Relaxed surfaces of Rb2RuBr6 (Fm-3m)

Miller indices refer to the conventional cell with roughly a = 10.3 Å. A slab's termination, or an adsorbate's site, needn't be the most stable one. Unless it was free, the lattice is the bulk crystal's, which may come from another functional.

A (221) slab (48 Br, 16 Rb and 8 Ru atoms), relaxed in r2SCAN+rVV10:
72
Lattice="7.4021 0 0 0 21.4527 0 0 0 31.3773" pbc="T T F"
Br 1.795 19.507 8.003
Br 5.607 19.507 8.003
Br 0 16.574 8.76
Rb 3.701 16.563 8.937
Ru 0 18.935 9.587
Br 1.931 13.499 9.671
Br 5.471 13.499 9.671
Br 3.701 10.566 10.496
Br 0 21.288 10.463
Rb 3.701 21.086 10.593
Rb 0 10.609 10.658
Ru 3.701 12.9 11.317
Br 1.734 18.309 11.309
Br 5.668 18.309 11.309
Br 1.771 7.536 11.407
Br 5.631 7.536 11.407
Br 0 4.603 12.234
Br 3.701 15.226 12.198
Rb 0 15.281 12.169
Rb 3.701 4.689 12.43
Br 1.94 12.319 13.012
Br 5.462 12.319 13.012
Br 1.946 1.594 13.126
Br 5.456 1.594 13.126
Ru 0 6.937 13.057
Br 0 9.26 13.93
Rb 3.701 9.311 13.944
Rb 0 20.079 13.912
Br 3.701 20.105 13.987
Ru 3.701 0.987 14.807
Br 1.756 6.357 14.755
Br 5.646 6.357 14.755
Br 1.77 17.02 14.907
Br 5.632 17.02 14.907
Rb 0 3.331 15.71
Br 3.701 3.298 15.688
Br 0 14.103 15.686
Rb 3.701 14.059 15.674
Br 1.932 0.379 16.466
Br 5.471 0.379 16.466
Br 1.946 11.035 16.628
Br 5.456 11.035 16.628
Ru 0 16.417 16.566
Rb 0 8.081 17.438
Br 0 18.75 17.385
Rb 3.701 18.772 17.449
Br 3.701 8.131 17.452
Br 1.754 15.796 18.243
Br 5.648 15.796 18.243
Ru 3.701 10.454 18.327
Br 1.761 5.072 18.372
Br 5.641 5.072 18.372
Rb 0 12.702 18.945
Rb 3.701 2.112 19.211
Br 0 2.165 19.183
Br 3.701 12.786 19.152
Br 1.929 9.854 19.976
Br 5.473 9.854 19.976
Ru 0 4.491 20.067
Br 1.967 20.537 20.061
Br 5.435 20.537 20.061
Rb 3.701 6.782 20.725
Rb 0 17.751 20.772
Br 0 6.824 20.888
Br 3.701 17.555 20.897
Br 1.77 3.89 21.712
Br 5.632 3.89 21.712
Ru 3.701 19.906 21.783
Rb 0 0.822 22.439
Br 3.701 0.812 22.618
Br 1.906 19.328 23.364
Br 5.496 19.328 23.364

A (111) slab (24 Br, 8 Rb and 4 Ru atoms), relaxed in r2SCAN+rVV10:
36
Lattice="7.4021 0 0 0 12.476 0 0 0 24.8657" pbc="T T F"
Br 0 1.762 7.965
Br 1.774 4.81 7.997
Br 5.628 4.81 7.997
Br 3.701 8 7.965
Br 1.927 11.048 7.997
Br 5.475 11.048 7.997
Rb 3.701 1.727 8.154
Rb 0 7.965 8.154
Ru 0 3.769 9.408
Ru 3.701 10.007 9.408
Br 1.757 2.737 10.873
Br 5.645 2.737 10.873
Br 0 5.758 10.902
Rb 3.701 5.801 10.933
Br 1.944 8.975 10.873
Br 5.458 8.975 10.873
Rb 0 12.039 10.933
Br 3.701 11.996 10.902
Rb 0 3.654 13.933
Rb 3.701 9.892 13.933
Br 1.757 0.48 13.993
Br 5.645 0.48 13.993
Br 3.701 3.697 13.964
Br 1.944 6.718 13.993
Br 5.458 6.718 13.993
Br 0 9.935 13.964
Ru 3.701 5.686 15.458
Ru 0 11.924 15.458
Rb 3.701 1.49 16.712
Rb 0 7.728 16.712
Br 0 1.455 16.9
Br 1.927 4.645 16.868
Br 5.475 4.645 16.868
Br 3.701 7.693 16.9
Br 1.774 10.883 16.868
Br 5.628 10.883 16.868

A (331) slab (60 Br, 20 Rb and 10 Ru atoms), relaxed in r2SCAN+rVV10:
90
Lattice="7.4021 0 0 0 31.1169 0 0 0 31.3078" pbc="T T F"
Br 1.795 29.724 8.01
Br 5.607 29.724 8.01
Br 0 26.897 9.104
Rb 3.701 26.922 9.281
Ru 0 29.34 9.649
Br 0 0.661 10.244
Br 1.795 8.477 10.343
Br 5.607 8.477 10.343
Rb 3.701 0.487 10.395
Br 1.933 23.972 10.379
Br 5.469 23.972 10.379
Br 0 5.643 11.424
Br 1.734 28.923 11.434
Br 5.668 28.923 11.434
Br 3.701 21.153 11.537
Rb 3.701 5.701 11.632
Rb 0 21.244 11.678
Ru 0 8.082 11.981
Ru 3.701 23.567 12.086
Br 0 10.52 12.591
Br 1.948 2.716 12.68
Br 5.454 2.716 12.68
Rb 3.701 10.335 12.734
Rb 0 26.034 12.659
Br 3.701 25.974 12.692
Br 1.772 18.273 12.791
Br 5.63 18.273 12.791
Br 1.731 7.656 13.765
Br 5.671 7.656 13.765
Br 1.939 23.184 13.837
Br 5.463 23.184 13.837
Rb 0 30.989 13.814
Br 0 15.444 13.863
Br 3.701 31.014 13.887
Rb 3.701 15.567 14.069
Ru 3.701 2.311 14.42
Ru 0 17.84 14.489
Rb 0 4.737 14.999
Br 3.701 4.713 15.021
Br 1.957 12.556 15.053
Br 5.445 12.556 15.053
Br 0 20.243 15.091
Rb 3.701 20.305 15.133
Br 1.77 28.078 15.165
Br 5.632 28.078 15.165
Br 1.931 1.909 16.142
Br 5.471 1.909 16.142
Rb 0 9.682 16.173
Br 3.701 9.744 16.216
Br 1.744 17.431 16.254
Br 5.658 17.431 16.254
Br 0 25.275 16.286
Rb 3.701 25.25 16.308
Ru 3.701 12.147 16.817
Ru 0 27.676 16.887
Rb 0 14.421 17.237
Br 3.701 14.543 17.443
Br 0 30.091 17.42
Br 1.762 6.803 17.47
Br 5.64 6.803 17.47
Br 1.97 22.331 17.542
Br 5.432 22.331 17.542
Rb 3.701 30.116 17.494
Br 1.929 11.714 18.515
Br 5.473 11.714 18.515
Br 0 4.014 18.615
Rb 3.701 3.953 18.648
Rb 0 19.652 18.573
Br 1.753 27.271 18.628
Br 5.649 27.271 18.628
Br 3.701 19.468 18.715
Ru 0 6.421 19.221
Ru 3.701 21.905 19.326
Rb 3.701 8.743 19.629
Rb 0 24.286 19.675
Br 0 8.835 19.77
Br 1.967 1.065 19.873
Br 5.435 1.065 19.873
Br 3.701 24.345 19.883
Br 1.768 6.016 20.927
Br 5.634 6.016 20.927
Rb 0 29.501 20.912
Br 1.906 21.51 20.964
Br 5.496 21.51 20.964
Br 3.701 29.327 21.063
Ru 3.701 0.648 21.658
Rb 0 3.065 22.026
Br 3.701 3.09 22.204
Br 1.906 0.263 23.297
Br 5.496 0.263 23.297

A (110) slab (24 Br, 8 Rb and 4 Ru atoms), relaxed in r2SCAN+rVV10:
36
Lattice="7.4021 0 0 0 10.0864 0 0 0 30.5148" pbc="T T F"
Br 1.792 0.008 8.001
Br 5.61 0.008 8.001
Ru 0 0.007 9.684
Br 0 2.515 9.71
Br 0 7.585 9.708
Rb 3.701 2.387 9.894
Rb 3.701 7.717 9.881
Br 1.73 0.008 11.52
Br 5.672 0.008 11.52
Br 1.948 5.054 11.614
Br 5.454 5.054 11.614
Rb 0 2.555 13.377
Br 3.701 2.591 13.442
Ru 3.701 5.067 13.4
Br 3.701 7.538 13.426
Rb 0 7.564 13.384
Br 1.931 5.071 15.168
Br 5.471 5.071 15.168
Br 1.77 0.019 15.346
Br 5.632 0.019 15.346
Ru 0 0.024 17.114
Br 0 2.499 17.072
Rb 3.701 2.535 17.137
Br 0 7.639 17.089
Rb 3.701 7.613 17.131
Br 1.753 0.037 18.9
Br 5.649 0.037 18.9
Br 1.971 5.08 18.994
Br 5.431 5.08 18.994
Rb 0 2.703 20.622
Rb 0 7.459 20.633
Br 3.701 2.576 20.807
Ru 3.701 5.083 20.83
Br 3.701 7.592 20.803
Br 1.909 5.084 22.513
Br 5.493 5.084 22.513

A (210) slab (36 Br, 12 Rb and 6 Ru atoms), relaxed in r2SCAN+rVV10:
54
Lattice="10.4567 0 0 5.1864 11.3468 0 0 0 31.9622" pbc="T T F"
Br 5.317 7.66 7.975
Br 5.221 4.293 9.112
Rb 7.862 9.67 9.316
Br 5.148 0.822 10.222
Br 7.767 6.447 10.23
Ru 5.237 6.538 10.152
Br 13.211 6.562 10.162
Br 5.258 8.758 11.323
Br 10.438 8.828 11.384
Rb 7.647 3.173 11.459
Rb 2.79 3.27 11.491
Br 10.481 5.288 12.538
Br 5.219 5.481 12.452
Ru 10.414 11.038 12.461
Br 7.902 11.061 12.509
Br 12.898 11.101 12.452
Br 5.203 1.898 13.631
Br 10.468 1.969 13.597
Rb 13.081 7.666 13.574
Rb 7.817 7.613 13.66
Br 10.438 9.92 14.704
Br 2.491 4.191 14.841
Br 7.959 4.158 14.8
Ru 10.456 4.16 14.778
Br 5.199 9.81 14.972
Br 10.429 6.36 15.905
Rb 2.617 0.734 16.002
Rb 7.85 0.719 15.96
Br 5.226 6.44 16.057
Br 10.455 2.99 16.99
Br 13.163 8.609 17.121
Ru 5.198 8.64 17.184
Br 7.695 8.642 17.162
Br 5.216 2.88 17.258
Rb 7.837 5.187 18.302
Br 10.451 10.902 18.331
Rb 2.574 5.133 18.388
Br 5.186 10.83 18.365
Br 5.174 7.512 19.424
Br 2.757 1.698 19.51
Br 7.752 1.738 19.453
Ru 5.24 1.761 19.501
Br 10.435 7.318 19.509
Rb 12.864 9.53 20.47
Rb 8.007 9.626 20.503
Br 5.216 3.972 20.578
Br 10.397 4.041 20.638
Br 5.32 0.63 21.74
Br 7.887 6.352 21.731
Br 12.9 6.237 21.799
Ru 10.417 6.261 21.81
Rb 7.792 3.129 22.645
Br 10.433 8.506 22.85
Br 10.338 5.139 23.987

A (310) slab (48 Br, 16 Rb and 8 Ru atoms), relaxed in r2SCAN+rVV10:
72
Lattice="10.0864 0 0 0.0316 16.5443 0 0 0 32.209" pbc="T T F"
Br 10.065 13.98 7.991
Rb 7.607 16.302 9.072
Br 5.094 2.42 9.585
Br 0.052 10.803 9.608
Ru 0.087 13.2 10.314
Br 2.548 13.171 10.31
Br 7.655 13.152 10.422
Rb 2.616 4.746 10.661
Br 0.092 15.573 11.144
Br 0.184 7.389 11.177
Br 5.071 15.816 11.244
Ru 5.107 1.648 11.973
Br 7.586 1.625 11.975
Br 2.618 1.658 12.03
Rb 7.826 10.01 12.102
Rb 2.437 10.068 12.103
Br 0.097 12.48 12.744
Br 5.153 4.015 12.783
Br 0.036 4.217 12.806
Br 5.095 12.322 12.874
Br 7.696 6.661 13.507
Ru 0.071 6.577 13.554
Br 2.577 6.578 13.614
Rb 2.588 14.904 13.596
Rb 7.654 14.885 13.635
Br 5.123 0.874 14.359
Br 0.111 8.938 14.406
Br 5.121 9.161 14.405
Br 0.048 0.804 14.61
Ru 5.115 11.532 15.24
Rb 2.588 3.298 15.292
Rb 7.625 3.31 15.277
Br 2.643 11.547 15.298
Br 7.594 11.542 15.256
Br 0.028 5.795 15.934
Br 5.13 13.903 16.033
Br 0.086 14.167 16.175
Br 5.156 5.73 16.274
Rb 2.597 8.227 16.916
Rb 7.646 8.215 16.931
Br 2.574 16.524 16.91
Ru 0.101 16.538 16.968
Br 7.709 16.528 16.953
Br 5.136 10.722 17.598
Br 0.064 2.364 17.804
Br 5.074 2.587 17.803
Br 0.063 10.652 17.849
Br 2.608 4.947 18.594
Rb 2.628 13.166 18.612
Rb 7.649 13.185 18.574
Ru 5.114 4.948 18.654
Br 7.575 4.865 18.701
Br 0.122 15.748 19.335
Br 5.149 7.309 19.402
Br 0.032 7.511 19.425
Br 5.119 15.59 19.465
Rb 2.748 1.458 20.105
Rb 7.445 1.515 20.107
Ru 0.078 9.877 20.235
Br 2.567 9.868 20.18
Br 7.685 9.901 20.232
Br 5.001 4.136 21.032
Br 0.145 12.254 20.965
Br 5.124 12.496 21.063
Rb 2.568 6.779 21.548
Br 7.647 14.918 21.786
Br 2.668 14.898 21.898
Ru 5.129 14.87 21.894
Br 5.132 0.722 22.601
Br 0.089 9.105 22.623
Rb 7.695 11.768 23.136
Br 5.237 14.089 24.217

A (211) slab (36 Br, 12 Rb and 6 Ru atoms), relaxed in r2SCAN+rVV10 with the first 22 atoms held:
54
Lattice="7.4021 0 0 0 17.8512 0 0 0 30.425" pbc="T T F"
Br 1.769 9.866 13.079
Br 5.634 9.866 13.079
Br 1.932 0.815 13.172
Br 5.47 0.815 13.172
Br 0 12.719 14.129
Br 0 3.841 14.21
Rb 3.701 3.825 14.167
Rb 3.701 12.735 14.171
Ru 3.701 17.205 14.169
Br 1.932 15.745 15.166
Br 5.47 15.745 15.166
Br 1.769 6.693 15.259
Br 5.634 6.693 15.259
Br 3.701 0.746 16.215
Rb 0 0.762 16.258
Ru 0 5.233 16.256
Rb 0 9.704 16.254
Br 3.701 9.72 16.296
Br 1.769 3.773 17.253
Br 5.634 3.773 17.253
Br 1.932 12.572 17.346
Br 5.47 12.572 17.346
Br 3.701 3.967 8.008
Br 1.95 6.885 9.005
Br 5.452 6.885 9.005
Ru 3.701 5.439 9.97
Br 0 9.929 10.021
Rb 3.701 9.781 10.165
Rb 3.701 1.294 10.275
Br 1.913 4.018 11.045
Br 5.489 4.018 11.045
Br 1.778 12.783 11.074
Br 5.624 12.783 11.074
Rb 0 6.848 12.027
Br 3.701 15.857 12.045
Br 3.701 6.825 12.06
Ru 0 11.326 12.056
Rb 0 15.633 12.324
Rb 3.701 6.805 18.101
Br 0 6.581 18.38
Ru 3.701 11.112 18.369
Br 0 15.614 18.365
Rb 3.701 15.591 18.398
Br 1.788 0.569 19.381
Br 5.614 0.569 19.381
Br 1.923 9.655 19.351
Br 5.479 9.655 19.351
Rb 0 3.293 20.151
Rb 0 12.656 20.26
Br 3.701 12.51 20.404
Ru 0 16.999 20.456
Br 1.751 15.553 21.42
Br 5.651 15.553 21.42
Br 0 0.62 22.418
